Relaxed surfaces of LiCuSiS3 (P42/mnm)

Miller indices refer to the conventional cell with roughly a = 5.4 Å, c = 15.9 Å. A slab's termination, or an adsorbate's site, needn't be the most stable one. Unless it was free, the lattice is the bulk crystal's, which may come from another functional.

A (001) slab (8 Cu, 8 Li, 24 S and 8 Si atoms), relaxed in r2SCAN+rVV10 with the first 22 atoms held:
48
Lattice="5.5592 0 0 0 11.1183 0 0 0 29.7532" pbc="T T F"
S 1.161 1.161 12.18
S 4.399 4.399 12.18
S 1.161 6.72 12.18
S 4.399 9.958 12.18
Si 0 0 13.545
Si 0 5.559 13.545
S 4.371 1.188 14.877
S 1.188 4.371 14.877
S 4.371 6.747 14.877
S 1.188 9.93 14.877
Cu 2.78 2.78 15.561
Cu 2.78 8.339 15.561
Li 2.78 0 16.083
Li 0 2.78 16.083
Li 2.78 5.559 16.083
Li 0 8.339 16.083
Cu 0 0 16.604
Cu 0 5.559 16.604
S 1.592 1.592 17.289
S 3.968 3.968 17.289
S 1.592 7.151 17.289
S 3.968 9.527 17.289
S 1.933 1.937 6.964
S 1.933 7.496 6.964
Li 3.013 0.02 7.863
Li 0.018 3.017 7.864
Li 3.013 5.579 7.863
Li 0.018 8.577 7.864
Cu 0.713 0.718 8.312
Cu 0.713 6.277 8.312
Cu 2.527 2.527 9.038
Cu 2.527 8.086 9.038
S 4.365 1.198 9.464
S 1.199 4.367 9.463
S 4.365 6.757 9.464
S 1.199 9.926 9.463
Si 0.001 0.001 10.808
Si 0.001 5.56 10.808
Si 2.778 2.781 18.619
Si 2.778 8.34 18.619
S 3.931 1.637 20.006
S 1.632 3.938 20
S 3.931 7.196 20.006
S 1.632 9.497 20
Si 2.807 2.817 21.368
Si 2.807 8.376 21.368
S 2.85 2.866 23.292
S 2.85 8.425 23.292
